Relaxed surfaces of PtAu (P4/nmm)

Miller indices refer to the conventional cell with roughly a = 2.8 Å, c = 8.2 Å. A slab's termination, or an adsorbate's site, needn't be the most stable one. Unless it was free, the lattice is the bulk crystal's, which may come from another functional.

A (102) slab (8 Au and 8 Pt atoms), relaxed in RPBE:
16
Lattice="2.8652 0 0 0 10.124 0 0 0 21.3822" pbc="T T F"
Au 2.149 2.817 6.972
Au 0.716 5.59 7.032
Pt 0.716 0.296 7.208
Pt 2.149 8.099 7.3
Au 0.716 3.921 9.377
Au 2.149 1.303 9.526
Pt 2.149 6.47 9.525
Pt 0.716 8.9 9.637
Pt 2.149 4.861 11.745
Au 0.716 2.334 11.856
Pt 0.716 7.291 11.857
Au 2.149 9.839 12.005
Pt 0.716 5.662 14.082
Pt 2.149 3.341 14.175
Au 0.716 0.82 14.41
Au 2.149 8.17 14.35

A (102) slab with O added as an adsorbate (24 Au, 1 O and 24 Pt atoms), relaxed in RPBE with the first 24 atoms held:
49
Lattice="8.5956 0 0 0 10.124 0 0 0 21.3822" pbc="T T F"
Au 2.149 2.817 5.722
Au 5.014 2.817 5.722
Au 7.879 2.817 5.722
Au 0.716 5.59 5.782
Au 3.582 5.59 5.782
Au 6.447 5.59 5.782
Pt 0.716 0.296 5.958
Pt 3.582 0.296 5.958
Pt 6.447 0.296 5.958
Pt 2.149 8.099 6.05
Pt 5.014 8.099 6.05
Pt 7.879 8.099 6.05
Au 0.716 3.921 8.127
Au 3.582 3.921 8.127
Au 6.447 3.921 8.127
Au 2.149 1.303 8.276
Au 5.014 1.303 8.276
Au 7.879 1.303 8.276
Pt 2.149 6.47 8.275
Pt 5.014 6.47 8.275
Pt 7.879 6.47 8.275
Pt 0.716 8.9 8.387
Pt 3.582 8.9 8.387
Pt 6.447 8.9 8.387
Pt 2.146 4.844 10.505
Pt 5.014 4.831 10.49
Pt 7.882 4.844 10.505
Au 0.716 2.34 10.636
Au 3.567 2.31 10.619
Au 6.461 2.31 10.619
Pt 0.716 7.235 10.634
Pt 3.584 7.274 10.606
Pt 6.444 7.274 10.606
Au 2.146 9.813 10.732
Au 5.014 9.821 10.735
Au 7.882 9.813 10.732
Pt 3.623 5.671 12.811
Pt 6.405 5.671 12.811
Pt 5.014 3.273 12.879
Pt 0.716 5.718 12.861
Pt 2.279 3.22 13.008
Pt 7.749 3.22 13.008
Au 0.716 0.704 13.123
Au 2.163 8.169 13.099
Au 5.014 8.182 13.115
Au 7.865 8.169 13.099
Au 3.595 0.697 13.165
Au 6.433 0.697 13.165
O 0.716 4.029 14.041

A (102) slab with O added as an adsorbate (24 Au, 1 O and 24 Pt atoms), relaxed in RPBE with the first 24 atoms held:
49
Lattice="8.5956 0 0 0 10.124 0 0 0 21.3822" pbc="T T F"
Au 2.149 2.817 5.722
Au 5.014 2.817 5.722
Au 7.879 2.817 5.722
Au 0.716 5.59 5.782
Au 3.582 5.59 5.782
Au 6.447 5.59 5.782
Pt 0.716 0.296 5.958
Pt 3.582 0.296 5.958
Pt 6.447 0.296 5.958
Pt 2.149 8.099 6.05
Pt 5.014 8.099 6.05
Pt 7.879 8.099 6.05
Au 0.716 3.921 8.127
Au 3.582 3.921 8.127
Au 6.447 3.921 8.127
Au 2.149 1.303 8.276
Au 5.014 1.303 8.276
Au 7.879 1.303 8.276
Pt 2.149 6.47 8.275
Pt 5.014 6.47 8.275
Pt 7.879 6.47 8.275
Pt 0.716 8.9 8.387
Pt 3.582 8.9 8.387
Pt 6.447 8.9 8.387
Pt 2.149 4.866 10.482
Pt 4.995 4.885 10.546
Pt 7.898 4.885 10.546
Au 0.712 2.343 10.58
Au 3.586 2.343 10.58
Au 6.447 2.348 10.581
Pt 0.728 7.306 10.633
Pt 3.57 7.306 10.633
Pt 6.447 7.302 10.602
Au 2.149 9.846 10.739
Au 5.011 9.854 10.732
Au 7.883 9.854 10.732
Pt 6.447 5.688 12.844
Pt 2.149 3.301 12.863
Pt 5.038 3.3 12.905
Pt 7.855 3.3 12.905
Pt 0.638 5.658 12.865
Pt 3.659 5.658 12.865
Au 5.02 8.225 13.064
Au 7.874 8.225 13.064
Au 6.447 0.797 13.153
Au 0.695 0.872 13.165
Au 3.602 0.872 13.165
Au 2.149 8.546 13.229
O 2.149 6.344 14.001
